Relaxed structures: amorphous Si39Y39Ta22 oxide

A learned potential made each cell by melting and quenching, and set its density. DFT then relaxed only the atoms.

A cell of the glass (O52Si11Ta6Y10), relaxed in r2SCAN:
79
Lattice="10.2751 0 0 0 10.2751 0 0 0 10.2751" pbc="T T T"
Si 8.4 6.243 0.122
O 9.402 7.568 0.08
O 3.997 9.618 0.285
O 2.034 8.114 0.389
Si 7.213 2.636 0.621
O 6.253 1.327 0.847
Si 9.938 1.269 0.855
O 7.749 9.326 0.942
Ta 5.956 9.712 0.852
O 1.173 1.854 1.047
O 8.686 2.247 1.254
O 6.713 4.018 1.265
O 4.231 5.196 1.441
Y 2.799 3.465 1.628
Ta 5.937 5.792 1.636
O 10.142 10.095 1.578
O 8.12 6.229 1.737
O 5.672 7.767 1.738
Y 2.207 10.138 1.749
O 0.551 5.108 2.002
Y 8.94 8.259 2.483
O 3.634 1.548 2.664
O 5.538 10.019 2.878
Si 5.042 1.208 3.413
O 6.173 2.328 3.525
O 5.986 5.754 3.545
O 0.499 7.932 3.551
O 3.072 8.614 3.593
O 2.397 4.384 3.728
O 0.355 2.624 3.768
Ta 0.323 4.558 3.757
O 1.33 0.107 3.957
Y 5.177 7.92 4.032
Si 1.631 8.745 4.328
O 7.717 8.336 4.485
O 8.875 4.69 4.568
Si 0.959 1.481 4.748
Y 6.752 3.937 4.769
O 4.649 0.91 5.055
O 4.396 3.614 5.341
O 2.294 2.113 5.404
O 0.954 5.485 5.397
Ta 2.932 5.04 5.491
O 4.106 6.451 5.612
Si 3.846 2.141 5.795
O 1.645 8.551 5.921
O 10.263 1.103 5.951
Si 7.544 8.521 6.086
O 5.867 8.431 6.281
O 6.584 2.409 6.755
O 7.858 9.941 6.834
O 7.208 4.841 7.147
Y 9.509 5.448 7.125
O 2.617 4.419 7.186
O 8.116 7.401 7.155
Y 5.8 0.331 7.252
O 4.05 1.828 7.363
O 9.716 3.261 7.507
Si 1.324 8.511 7.519
Ta 0.08 1.587 7.822
Si 6.567 3.53 7.925
Y 5.721 6.557 7.898
O 0.203 9.613 7.908
O 0.849 7.021 7.994
O 2.716 9.01 8.243
O 5.09 4.186 8.333
O 1.742 1.992 8.388
Ta 3.295 3.249 8.762
Y 8.575 9.157 9.029
O 6.279 9.58 9.15
O 7.234 2.877 9.261
O 4.209 7.181 9.254
O 9.5 0.995 9.518
O 9.317 5.265 9.482
Si 3.289 8.417 9.666
O 6.862 6.356 9.842
O 2.247 4.395 9.856
O 3.905 2.428 10.244
Y 1.039 6.187 10.192

A cell of the glass (O50Si10Ta6Y10), relaxed in r2SCAN:
76
Lattice="10.1455 0 0 0 10.1455 0 0 0 10.1455" pbc="T T T"
O 6.182 8.889 0.194
Y 0.65 1.864 0.303
Ta 4.381 1.854 0.409
O 1.195 4.099 0.471
O 1.313 6.602 0.459
O 8.691 1.752 0.572
O 9.046 5.462 0.582
O 4.103 3.599 0.732
Y 2.161 8.674 0.919
O 6.793 6.528 1.038
O 7.185 3.837 1.176
O 5.984 1.503 1.396
Si 7.452 2.265 1.441
Si 6.659 8.086 1.512
O 2.746 1.561 1.683
O 3.438 6.137 2.089
O 8.059 8.702 2.059
O 0.6 9.083 2.547
O 0.561 1.899 2.707
Y 7.88 5.345 2.723
Y 1.267 5.478 2.764
O 5.657 7.928 2.774
O 3.132 8.796 2.874
O 8.024 1.926 3.034
O 9.61 6.797 3.027
Si 9.361 8.392 3.02
Si 2.187 2.106 3.149
O 9.617 4.13 3.284
Si 9.465 2.563 3.544
Ta 3.989 7.228 3.5
O 2.356 3.666 3.596
O 6.587 4.153 3.997
O 2.51 1.121 4.355
O 2.233 6.655 4.352
O 9.118 8.988 4.54
Y 1.823 9.255 4.601
O 4.7 5.834 4.8
O 7.332 6.48 4.77
Si 6.238 5.296 5.037
O 9.496 2.118 5.093
Y 7.745 0.652 5.206
O 3.873 8.474 5.379
Y 2.823 4.79 5.679
O 6.412 9.154 5.803
O 0.409 5.375 6.064
Y 8.13 7.7 6.41
Si 4.892 9.245 6.378
O 4.395 0.638 6.539
O 1.682 3.001 6.492
O 7.211 2.248 6.594
O 6.351 4.914 6.582
O 1.733 0.118 6.793
O 4.242 3.295 6.827
Y 9.582 3.405 6.925
Ta 2.972 1.818 7.146
O 8.721 9.794 7.062
Si 0.903 6.251 7.346
O 0.345 7.791 7.312
O 2.478 5.951 7.632
Ta 6.134 3.315 7.664
O 5.002 8.674 7.912
Ta 0.236 9.975 7.906
O 0.009 1.676 8.226
O 7.724 6.717 8.397
O 7.89 3.87 8.511
O 0.139 5.324 8.498
O 5.442 2.076 8.948
O 2.754 1.974 8.974
O 5.554 4.911 9.067
Si 4.783 8.793 9.504
Ta 7.324 5.406 9.6
O 0.745 9.756 9.709
Y 3.479 5.43 9.91
O 3.896 7.544 9.99
O 3.861 10.024 10.049
Si 0.355 5.389 10.103

A cell of the glass (O55Si11Ta6Y12), relaxed in r2SCAN:
84
Lattice="10.5026 0 0 0 10.5026 0 0 0 10.5026" pbc="T T T"
Si 10.463 8.773 0.241
O 0.753 7.385 0.343
O 2.955 2.171 0.413
Si 6.043 3.449 0.417
Y 1.275 5.129 0.388
Ta 9.037 2.812 0.546
Ta 1.233 1.321 0.61
O 3.256 6.095 0.842
O 6.308 9.211 0.948
O 3.839 8.444 0.987
O 1.018 9.845 0.962
Si 4.803 9.82 0.995
O 9.621 1.215 1.241
O 9.155 8.84 1.221
O 7.287 2.9 1.431
O 9.706 4.464 1.427
O 5.026 3.908 1.585
O 4.363 0.245 2.205
O 1.485 1.542 2.424
Y 1.915 8.069 2.392
O 2.463 4.314 2.568
O 5.773 6.4 2.606
Y 7.537 8.057 2.601
Ta 4.086 5.537 2.668
Y 3.668 2.3 2.75
O 0.568 6.248 2.769
Si 9.777 5.293 2.869
O 8.335 5.965 2.986
O 7.574 10.233 3.164
Y 9.971 10.384 3.218
Y 6.817 4.348 3.373
O 3.114 6.752 3.736
O 1.491 9.567 3.818
O 4.633 4.327 4.046
O 6.39 2.169 4.111
O 10.061 4.262 4.097
O 9.365 8.374 4.133
Si 7.333 0.853 4.304
O 8.89 1.362 4.519
Y 1.607 5.176 4.646
O 3.629 1.885 4.875
Y 2.681 0.057 5.379
O 6.897 4.752 5.469
Si 9.753 7.751 5.598
O 6.757 10.466 5.588
O 0.724 7.011 5.711
Y 9.849 2.824 5.961
Y 5.116 3.143 5.968
O 4.274 8.947 6.034
O 0.808 0.967 6.143
O 8.517 6.801 6.08
O 1.286 3.741 6.385
O 3.198 5.296 6.516
Si 7.848 5.396 6.636
O 9.747 9.062 6.629
O 6.901 2.479 7.033
Y 2.842 7.454 6.964
Ta 5.68 9.834 6.994
O 9.011 4.409 7.093
O 1.828 9.37 7.2
O 4.366 0.676 7.499
Si 2.367 4.243 7.494
O 9.279 1.261 7.594
Ta 0.286 10.323 7.555
O 6.771 5.708 7.845
O 3.459 3.055 7.874
O 6.259 8.452 8.007
Si 7.763 1.662 8.069
O 6.978 0.301 8.437
O 1.799 4.909 8.831
O 3.14 7.57 9.028
O 1.804 0.848 9.129
Ta 3.719 1.513 9.17
O 9.993 9.465 9.335
Si 6.79 6.063 9.421
O 8.175 2.434 9.47
Y 7.627 9.076 9.686
O 5.327 2.484 9.861
O 8 6.991 9.875
O 5.408 6.723 9.988
O 4.444 10.468 10.04
O 6.854 4.654 10.238
Si 3.934 7.226 10.337
O 0.393 2.931 10.378

A cell of the glass (O52Si11Ta6Y10), relaxed in r2SCAN:
79
Lattice="10.2751 0 0 0 10.2751 0 0 0 10.2751" pbc="T T T"
O 5.516 3.974 0.203
O 9.743 7.795 0.246
O 6.911 7.47 0.251
Y 5.319 1.396 0.438
Si 3.883 4.084 0.427
O 3.415 2.752 1.237
Si 9.397 4.502 1.197
O 3.653 5.496 1.17
O 3.932 10.034 1.212
O 7.266 1.965 1.29
O 1.734 7.771 1.41
O 0.332 5.568 1.522
Y 6.036 5.817 1.467
Si 0.164 7.209 1.579
Ta 8.864 1.273 1.686
O 9.976 3.031 1.722
O 8.306 9.654 1.655
O 8.128 5.093 2.038
O 1.019 0.367 2.094
Ta 2.497 9.493 2.213
O 4.858 7.437 2.623
Y 1.827 2.342 2.746
O 9.788 7.523 3.021
Y 3.199 6.13 3.291
O 5.181 4.84 3.396
O 3.19 0.727 3.647
O 8.808 1.162 3.581
O 2.642 8.385 3.745
O 5.409 2.122 3.816
O 2.305 4.115 3.869
O 7.069 7.648 3.864
Si 5.528 8.111 3.927
O 5.548 9.745 3.879
Y 8.771 9.222 4.035
Y 8.401 5.89 4.206
Si 4.672 0.779 4.374
Si 5.684 3.668 4.414
O 7.295 3.922 4.586
O 9.826 4.526 5.037
O 0.894 2.219 5.118
O 0.413 9.834 5.059
O 1.853 6.196 5.296
O 4.726 7.523 5.279
Ta 1.381 4.398 5.5
O 8.88 7.625 5.749
Y 8.646 2.657 5.793
O 5.01 3.678 5.851
Y 2.015 8.395 5.871
O 4.613 0.618 5.99
Si 0.786 0.836 5.981
O 7.29 0.972 6.454
O 1.898 0.303 7.029
O 2.45 3.913 6.979
Si 4.873 7.463 6.982
O 9.897 1.153 7.125
Si 9.258 7.572 7.32
O 5.787 8.763 7.306
Ta 5.91 0.381 7.447
O 5.475 6.121 7.543
O 0.581 7.836 7.483
O 3.363 7.758 7.544
O 7.783 3.755 7.616
O 0.115 3.989 7.565
Y 5.414 4.013 7.877
O 8.84 6.133 7.93
Si 9.022 4.575 8.285
O 8.549 8.691 8.272
O 5.177 1.763 8.526
Si 1.783 4.021 8.498
Ta 0.712 0.825 8.817
O 1.425 2.506 9.185
O 3.401 4.025 9.156
O 1.393 5.442 9.154
Y 1.849 7.511 9.236
O 6.64 10.156 9.499
O 1.686 9.76 9.572
O 9.021 4.366 9.905
O 9.522 0.779 10.043
Ta 7.97 8.861 10.105

A cell of the glass (O50Si10Ta6Y10), relaxed in r2SCAN:
76
Lattice="10.1455 0 0 0 10.1455 0 0 0 10.1455" pbc="T T T"
O 2.78 0.057 0.186
O 4.816 4.938 0.458
O 8.8 2.639 0.62
Si 4.6 3.37 0.866
Si 9.372 1.163 1.002
O 6.437 7.818 0.962
Ta 9.018 4.714 1.187
Si 1.982 4.16 1.344
O 5.868 2.524 1.427
O 2.384 5.713 1.498
O 0.765 1.244 1.564
Y 4.391 6.855 1.581
O 3.266 3.226 1.806
O 9.439 6.451 1.849
O 0.53 4.009 2.031
O 2.865 8.438 2.001
O 8.402 0.594 2.248
Ta 2.162 10.127 2.206
Y 8.266 8.334 2.357
O 7.776 4.384 2.658
O 0.534 9.069 2.69
Y 1.335 6.98 2.957
O 3.879 0.789 3.052
Y 6.196 1.081 3.188
O 5.397 5.234 3.607
O 6.422 9.103 3.594
Si 7.036 5.173 3.845
O 3.494 6.858 3.757
O 7.584 6.694 3.909
O 1.739 0.671 4.136
Y 9.672 0.656 4.305
O 2.467 3.497 4.404
O 8.737 8.935 4.537
Ta 3.183 1.836 4.707
Si 4.457 6.071 4.746
O 7.682 1.704 4.92
O 1.008 5.942 4.884
O 5.155 2.289 4.951
O 7.235 4.406 5.265
Ta 7.073 8.163 5.281
O 0.33 2.915 5.639
O 5.561 6.903 5.587
Ta 1.616 4.577 5.858
O 3.619 5.269 5.899
Ta 6.66 2.767 6.121
O 6.004 9.419 6.31
O 2.969 1.665 6.516
O 9.743 0.643 6.689
O 8.213 7.614 6.722
Si 9.799 2.237 6.959
O 0.139 4.912 7.233
O 8.324 2.807 7.391
O 6.047 1.447 7.61
O 6.174 4.089 7.62
Si 5.641 10.017 7.746
O 2.374 4.519 7.8
Y 8.189 5.673 7.99
Y 9.611 9.071 8.172
O 4.071 9.86 8.217
O 0.608 2.593 8.255
Y 4.51 5.391 8.316
O 1.604 8.886 8.435
Si 0.929 4.255 8.648
O 6.173 6.75 8.579
Y 2.741 1.746 8.714
O 6.559 9.384 8.933
Si 3.013 8.95 9.209
Y 6.931 2.724 9.422
O 8.451 7.581 9.389
O 4.488 2.727 9.491
Si 6.851 7.861 9.536
O 10.07 5.096 9.618
O 3.704 7.56 9.614
O 9.227 0.213 9.863
O 1.893 3.63 9.945
O 7.624 4.739 9.982

A cell of the glass (O55Si11Ta6Y12), relaxed in r2SCAN:
84
Lattice="10.5026 0 0 0 10.5026 0 0 0 10.5026" pbc="T T T"
O 4.646 1.402 0.129
O 8.921 5.432 0.146
Si 2.874 4.767 0.671
O 2.027 0.447 0.766
Ta 4.668 7.673 0.751
O 5.704 9.571 0.825
O 3.398 6.282 0.875
O 6.6 3.506 1.113
Y 0.301 9.269 1.142
Ta 3.957 10.446 1.097
O 0.217 7.034 1.272
O 8.986 0.078 1.544
O 2.508 4.102 2.101
O 3.498 8.74 2.094
O 5.94 7.408 2.179
O 4.093 0.78 2.777
Y 1.994 1.926 2.823
Si 8.356 0.362 3.032
O 10.442 2.413 3.104
O 7.277 9.605 3.246
O 7.403 1.648 3.255
O 0.028 8.659 3.327
Y 6.671 3.866 3.503
O 8.906 4.563 3.532
O 4.733 4.958 3.505
Y 10.45 6.48 3.522
Si 6.469 8.193 3.485
O 1.59 0.018 3.924
O 2.282 6.694 3.916
Si 10.095 3.6 4.111
Ta 2.993 4.874 4.073
O 0.856 4.636 4.198
O 7.441 7.101 4.194
O 9.383 0.232 4.291
O 5.269 8.736 4.413
Y 3.084 8.756 4.391
Y 5.693 0.592 4.489
Si 0.21 9.835 4.464
O 2.794 2.972 4.562
O 5.58 2.654 5.215
O 9.825 3.131 5.676
O 7.265 4.804 5.785
O 9.704 6.588 5.847
O 3.988 0.22 5.937
O 0.501 9.23 5.927
O 3.39 5.131 6
Ta 7.899 6.551 6.001
O 7.068 0.685 6.298
O 7.881 8.6 6.381
Y 3.636 2.303 6.524
O 3.455 7.853 6.528
Y 6.997 2.894 7.009
Si 3.679 6.333 7.044
Si 10.31 3.168 7.231
Si 7.387 9.914 7.213
O 0.708 1.845 7.548
O 0.789 4.432 7.63
O 5.209 6.171 7.569
Y 9.97 8.495 7.683
Y 4.026 9.605 7.88
O 7.715 6.593 7.97
O 5.141 2.657 8.09
O 8.978 3.253 8.112
O 8.647 10.154 8.223
O 2.654 6.154 8.299
O 6.164 9.606 8.256
O 2.953 0.964 8.483
Si 6.383 6.008 8.71
Si 1.29 5.455 8.773
O 6.671 4.453 9.05
O 0.179 6.651 9.053
O 0.642 9.749 9.247
Ta 1.226 1.006 9.256
O 7.218 1.759 9.727
O 5.871 6.889 9.968
O 3.714 8.899 10.035
Ta 5.614 2.938 10.063
O 0.123 2.128 10.248
O 1.545 4.749 10.205
Y 7.523 10.096 10.196
O 9.081 8.252 10.281
Y 8.726 3.319 10.366
O 4.023 3.986 10.377
Si 9.739 6.762 10.493
